Trigonal Hf2W7 from first principles

Hf2W7 was derived from V2W7 (P-3m1; itself a constructed crystal) by replacing V by Hf.

r2SCAN: meta-GGA DFT (VASP), gave the structure
PET-OMat-S: machine-learned potential, relaxed for itself

Computing times, on virtual CPUs of a shared AMD EPYC server
Method | k-points | One run
r2SCAN (VASP) | 8×8×4 | not given
r2SCAN (GPAW) | 8×8×4 | 12 min on 8 CPUs
PET-OMat-S | n/a | under 1 s on 1 CPU
One run is the wall time to compute the 9-atom cell from scratch, at fixed geometry with those k-points, plus any analysis of its bands, orbitals and charges, which differs between methods.

The density of states is a broadened average over interpolated bands, and can be 20% or more from the value at the Fermi level itself.

Formation energy (eV/atom): r2SCAN gives 0.024, PET-OMat-S gives 0.017
Volume per atom (Å³): r2SCAN gives 16.76, PET-OMat-S gives 17.01
Bulk modulus (GPa): PET-OMat-S gives 235
Density of states at E_F (states/eV per atom): r2SCAN gives 0.70

It has no band gap in r2SCAN, and the states at the Fermi level are mainly W d.

At 0 K, PET-OMat-S finds no imaginary vibration in a supercell of 72 atoms. In r2SCAN it is unstable against its elements.

{"space_group": "P-3m1 (No. 164)", "abc_angstrom": [4.563, 4.563, 8.366], "angles": [90, 90, 120], "sites": [["Hf", "2d", 0.3333, 0.6667, 0.2212], ["W", "1a", 0, 0, 0], ["W", "2c", 0, 0, 0.34], ["W", "2d", 0.6667, 0.3333, 0.4363], ["W", "2d", 0.6667, 0.3333, 0.1134]]}